Relaxed structures: Fr2TlTaO4

One point defect at a time was put into Fr2TlTaO4: Ta vacancy; Tl-on-Ta antisite; Ta-on-Tl antisite. The perfect cell has 32 atoms. Its lattice was held, and the atoms relaxed.

Fr2TlTaO4 (Imm2), relaxed in r2SCAN:
{"group": "Imm2", "cell": {"a": 6.425, "b": 9.018, "c": 7.097}, "sites": [["Fr", "4d", 0, 0.252, 0.9957], ["O", "4c", 0.2381, 0.5, 0.2905], ["O", "4d", 0, 0.3304, 0.5866], ["Ta", "2b", 0, 0.5, 0.4418], ["Tl", "2a", 0, 0, 0.5491]]}

A neutral Ta vacancy in Fr2TlTaO4 (Imm2), 32-atom cell, spin-polarized, relaxed in r2SCAN:
{"group": "Fmm2", "cell": {"a": 12.85, "b": 18.035, "c": 14.193}, "sites": [["Fr", "8c", 0, 0.1198, 0.7713], ["Fr", "8c", 0, 0.1277, 0.2489], ["Fr", "16e", 0.2285, 0.1211, 0.9991], ["O", "8c", 0, 0.0537, 0.9768], ["O", "8c", 0, 0.0853, 0.5553], ["O", "8d", 0.1167, 0, 0.4049], ["O", "8d", 0.1236, 0, 0.8838], ["O", "16e", 0.1309, 0.2464, 0.6481], ["O", "16e", 0.2414, 0.1652, 0.2961], ["Ta", "4a", 0, 0, 0.4821], ["Ta", "8b", 0.25, 0.25, 0.2235], ["Tl", "8c", 0, 0.2212, 0.5299], ["Tl", "8d", 0.245, 0, 0.2788]]}

A neutral Ta vacancy in Fr2TlTaO4 (Imm2), 32-atom cell, spin-polarized, relaxed in PBEsol:
{"group": "Fmm2", "cell": {"a": 12.773, "b": 17.695, "c": 14.115}, "sites": [["Fr", "8c", 0, 0.1202, 0.7701], ["Fr", "8c", 0, 0.1279, 0.2505], ["Fr", "16e", 0.2277, 0.121, 0.9985], ["O", "8c", 0, 0.0562, 0.9723], ["O", "8c", 0, 0.0866, 0.5565], ["O", "8d", 0.1178, 0, 0.4051], ["O", "8d", 0.1205, 0, 0.885], ["O", "16e", 0.1302, 0.2468, 0.6484], ["O", "16e", 0.2415, 0.1636, 0.2974], ["Ta", "4a", 0, 0, 0.4823], ["Ta", "8b", 0.25, 0.25, 0.2241], ["Tl", "8c", 0, 0.2224, 0.5291], ["Tl", "8d", 0.2466, 0, 0.2786]]}

A neutral Ta vacancy in Fr2TlTaO4 (Imm2), 32-atom cell, spin-polarized, relaxed in r2SCAN+D3(BJ)-ATM:
{"group": "Fmm2", "cell": {"a": 12.798, "b": 17.901, "c": 14.071}, "sites": [["Fr", "8c", 0, 0.1204, 0.7731], ["Fr", "8c", 0, 0.1256, 0.2444], ["Fr", "16e", 0.2305, 0.121, 0.0009], ["O", "8c", 0, 0.0542, 0.9811], ["O", "8c", 0, 0.0858, 0.5549], ["O", "8d", 0.1171, 0, 0.4032], ["O", "8d", 0.1231, 0, 0.8862], ["O", "16e", 0.1308, 0.2459, 0.6473], ["O", "16e", 0.2407, 0.1645, 0.2964], ["Ta", "4a", 0, 0, 0.481], ["Ta", "8b", 0.25, 0.25, 0.2236], ["Tl", "8c", 0, 0.2217, 0.5273], ["Tl", "8d", 0.2472, 0, 0.2775]]}

A neutral Tl-on-Ta antisite in Fr2TlTaO4 (Imm2), 32-atom cell, spin-polarized, relaxed in r2SCAN:
{"group": "Fmm2", "cell": {"a": 12.85, "b": 18.035, "c": 14.193}, "sites": [["Fr", "8c", 0, 0.1211, 0.7456], ["Fr", "8c", 0, 0.1273, 0.2631], ["Fr", "16e", 0.2447, 0.1238, 0.4961], ["O", "8c", 0, 0.085, 0.5413], ["O", "8c", 0, 0.104, 0.0515], ["O", "8d", 0.1168, 0, 0.3917], ["O", "8d", 0.1401, 0, 0.8904], ["O", "16e", 0.1294, 0.2495, 0.644], ["O", "16e", 0.2487, 0.1661, 0.2913], ["Ta", "4a", 0, 0, 0.4695], ["Ta", "8b", 0.25, 0.25, 0.2183], ["Tl", "4a", 0, 0, 0.9647], ["Tl", "8c", 0, 0.2276, 0.0347], ["Tl", "8d", 0.2478, 0, 0.27]]}

A neutral Tl-on-Ta antisite in Fr2TlTaO4 (Imm2), 32-atom cell, spin-polarized, relaxed in PBEsol:
{"group": "Fmm2", "cell": {"a": 12.773, "b": 17.695, "c": 14.115}, "sites": [["Fr", "8c", 0, 0.1208, 0.748], ["Fr", "8c", 0, 0.1256, 0.2566], ["Fr", "16e", 0.2473, 0.124, 0.4957], ["O", "8c", 0, 0.0866, 0.5431], ["O", "8c", 0, 0.1073, 0.0469], ["O", "8d", 0.1175, 0, 0.3922], ["O", "8d", 0.1393, 0, 0.8896], ["O", "16e", 0.1289, 0.2481, 0.6452], ["O", "16e", 0.2467, 0.1641, 0.2931], ["Ta", "4a", 0, 0, 0.4702], ["Ta", "8b", 0.25, 0.25, 0.2197], ["Tl", "4a", 0, 0, 0.97], ["Tl", "8c", 0, 0.2344, 0.0323], ["Tl", "8d", 0.2476, 0, 0.2704]]}

A neutral Tl-on-Ta antisite in Fr2TlTaO4 (Imm2), 32-atom cell, spin-polarized, relaxed in r2SCAN+D3(BJ)-ATM:
{"group": "Fmm2", "cell": {"a": 12.798, "b": 17.901, "c": 14.071}, "sites": [["Fr", "8c", 0, 0.1211, 0.7479], ["Fr", "8c", 0, 0.1277, 0.2632], ["Fr", "16e", 0.2452, 0.1236, 0.4972], ["O", "8c", 0, 0.0859, 0.542], ["O", "8c", 0, 0.1051, 0.0506], ["O", "8d", 0.117, 0, 0.3915], ["O", "8d", 0.1398, 0, 0.8891], ["O", "16e", 0.1291, 0.2493, 0.6435], ["O", "16e", 0.2486, 0.1655, 0.292], ["Ta", "4a", 0, 0, 0.47], ["Ta", "8b", 0.25, 0.25, 0.2185], ["Tl", "4a", 0, 0, 0.9656], ["Tl", "8c", 0, 0.2295, 0.0325], ["Tl", "8d", 0.2475, 0, 0.268]]}
